Relaxed crystal structures

KGaBr4 (Ama2), relaxed in r2SCAN+rVV10:
{"group": "Ama2", "cell": {"a": 11.186, "b": 11.119, "c": 6.611}, "sites": [["K", "4a", 0, 0, 0], ["Ga", "4b", 0.25, 0.2772, 0.9814], ["Br", "4b", 0.25, 0.108, 0.7702], ["Br", "4b", 0.25, 0.4482, 0.776], ["Br", "8c", 0.0802, 0.2721, 0.1877]]}

KInBr4 (Ama2), relaxed in r2SCAN+rVV10:
{"group": "Ama2", "cell": {"a": 11.323, "b": 11.223, "c": 6.863}, "sites": [["K", "4a", 0, 0, 0], ["In", "4b", 0.25, 0.2776, 0.9882], ["Br", "4b", 0.25, 0.0951, 0.7711], ["Br", "4b", 0.25, 0.4558, 0.7663], ["Br", "8c", 0.0699, 0.2685, 0.2035]]}

KGaI2Br2 (Cc), relaxed in r2SCAN+rVV10:
{"group": "Cc", "cell": {"a": 6.902, "b": 11.742, "c": 11.495, "beta": 85.7}, "sites": [["K", "4a", 0, -0.012, 0], ["Ga", "4a", 0.0245, 0.2665, 0.2363], ["Br", "4a", 0.8161, 0.1067, 0.2513], ["I", "4a", 0.8196, 0.4459, 0.2338], ["Br", "4a", 0.2194, 0.2483, 0.0602], ["I", "4a", 0.2512, 0.2651, 0.4013]]}

KInI2Br2 (Cc), relaxed in r2SCAN+rVV10:
{"group": "Cc", "cell": {"a": 7.132, "b": 11.892, "c": 11.626, "beta": 85.33}, "sites": [["K", "4a", 0, -0.0119, 0], ["In", "4a", 0.025, 0.2679, 0.2404], ["Br", "4a", 0.8127, 0.0949, 0.2524], ["I", "4a", 0.8064, 0.453, 0.2342], ["Br", "4a", 0.2307, 0.2473, 0.0524], ["I", "4a", 0.2618, 0.2627, 0.4119]]}

KInIBr3 (Cc), relaxed in r2SCAN+rVV10:
{"group": "Cc", "cell": {"a": 6.988, "b": 11.511, "c": 11.576, "beta": 85.8}, "sites": [["K", "4a", 0, -0.0073, 0], ["In", "4a", -0.0228, 0.2756, 0.2402], ["Br", "4a", 0.7719, 0.0937, 0.2484], ["Br", "4a", 0.7575, 0.4492, 0.2389], ["Br", "4a", 0.1892, 0.2642, 0.053], ["I", "4a", 0.22, 0.2711, 0.4121]]}

KInIBr3 (Pm), relaxed in r2SCAN+rVV10:
{"group": "Pm", "cell": {"a": 6.932, "b": 11.559, "c": 6.913, "beta": 123.51}, "sites": [["K", "2c", 0, 0.2553, 0], ["In", "1a", 0.2765, 0, 0.5315], ["Br", "1a", 0.8748, 0, 0.1585], ["I", "1a", 0.216, 0, 0.884], ["Br", "2c", 0.4819, 0.1764, 0.5145], ["In", "1b", 0.7148, 0.5, 0.4359], ["I", "1b", 0.6289, 0.5, 0.7759], ["Br", "1b", 0.309, 0.5, 0.0692], ["Br", "2c", 0.9385, 0.3226, 0.4573]]}

KGa2I2Br5 (P1), relaxed in r2SCAN+rVV10:
{"group": "P1", "cell": {"a": 6.058, "b": 7.082, "c": 9.865, "alpha": 70.46, "beta": 72.44, "gamma": 63.4}, "sites": [["K", "1a", 0.04, 0.5, 0.5], ["Ga", "1a", 0.2437, 0.0116, 0.211], ["Ga", "1a", 0.4735, 0.972, 0.7872], ["Br", "1a", 0.1219, -0.0071, -0.0022], ["Br", "1a", 0.878, 0.0253, 0.3817], ["Br", "1a", 0.2959, 0.9564, 0.6142], ["Br", "1a", 0.5687, 0.6791, 0.2717], ["Br", "1a", 0.8158, 0.6606, 0.8456], ["I", "1a", 0.3294, 0.3463, 0.1504], ["I", "1a", 0.5226, 0.3292, 0.72]]}

KGa2I3Br4 (P1), relaxed in r2SCAN+rVV10:
{"group": "P1", "cell": {"a": 6.151, "b": 7.165, "c": 9.983, "alpha": 70.62, "beta": 71.05, "gamma": 63.94}, "sites": [["K", "1a", 0.04, 0.5, 0.5], ["Ga", "1a", 0.2291, 0.0125, 0.2042], ["Ga", "1a", 0.4521, 0.9802, 0.7788], ["Br", "1a", 0.1077, -0.005, -0.0058], ["Br", "1a", 0.8654, 0.0226, 0.378], ["Br", "1a", 0.273, 0.9667, 0.6111], ["I", "1a", 0.5812, 0.6638, 0.2615], ["Br", "1a", 0.7907, 0.6747, 0.8268], ["I", "1a", 0.3205, 0.3411, 0.146], ["I", "1a", 0.505, 0.3313, 0.7162]]}

KGa2I3Br4 (P1), relaxed in r2SCAN+rVV10:
{"group": "P1", "cell": {"a": 6.084, "b": 7.091, "c": 10.052, "alpha": 71.21, "beta": 73.07, "gamma": 63.19}, "sites": [["K", "1a", 0.04, 0.5, 0.5], ["Ga", "1a", 0.25, 0.007, 0.2149], ["Ga", "1a", 0.4824, 0.9749, 0.7812], ["I", "1a", 0.0986, -0.0062, -0.0049], ["Br", "1a", 0.8935, 0.0237, 0.3878], ["Br", "1a", 0.3206, 0.9569, 0.6037], ["Br", "1a", 0.5804, 0.6756, 0.2705], ["Br", "1a", 0.8291, 0.666, 0.838], ["I", "1a", 0.339, 0.3387, 0.1566], ["I", "1a", 0.5291, 0.3313, 0.721]]}

KGa2I3Br4 (P-1), relaxed in r2SCAN+rVV10:
{"group": "P-1", "cell": {"a": 6.091, "b": 7.08, "c": 20.177, "alpha": 71.55, "beta": 72.12, "gamma": 63.55}, "sites": [["K", "1a", 0, 0, 0], ["K", "1b", 0, 0, 0.5], ["Ga", "2i", 0.1318, 0.5137, 0.3601], ["Ga", "2i", 0.3722, 0.4776, 0.1414], ["I", "2i", 0.9884, 0.4953, 0.2505], ["Br", "2i", 0.7711, 0.529, 0.4467], ["Br", "2i", 0.1994, 0.4657, 0.0548], ["Br", "2i", 0.4622, 0.1868, 0.3874], ["Br", "2i", 0.7161, 0.1673, 0.1668], ["I", "2i", 0.2231, 0.8456, 0.3295], ["I", "2i", 0.4362, 0.8258, 0.1141]]}

KGa2I3Br4 (Cm), relaxed in r2SCAN+rVV10:
{"group": "Cm", "cell": {"a": 12.614, "b": 8.105, "c": 9.432, "beta": 129.28}, "sites": [["K", "2a", 0, 0, 0], ["Ga", "2a", 0.2881, 0, 0.9124], ["Ga", "2a", 0.3739, 0, 0.5245], ["I", "2a", 0.0461, 0, 0.6231], ["I", "2a", 0.484, 0, 0.8828], ["I", "2a", 0.59, 0, 0.5665], ["Br", "4b", 0.2295, 0.2272, 0.3887], ["Br", "4b", 0.3329, 0.2383, 0.0819]]}
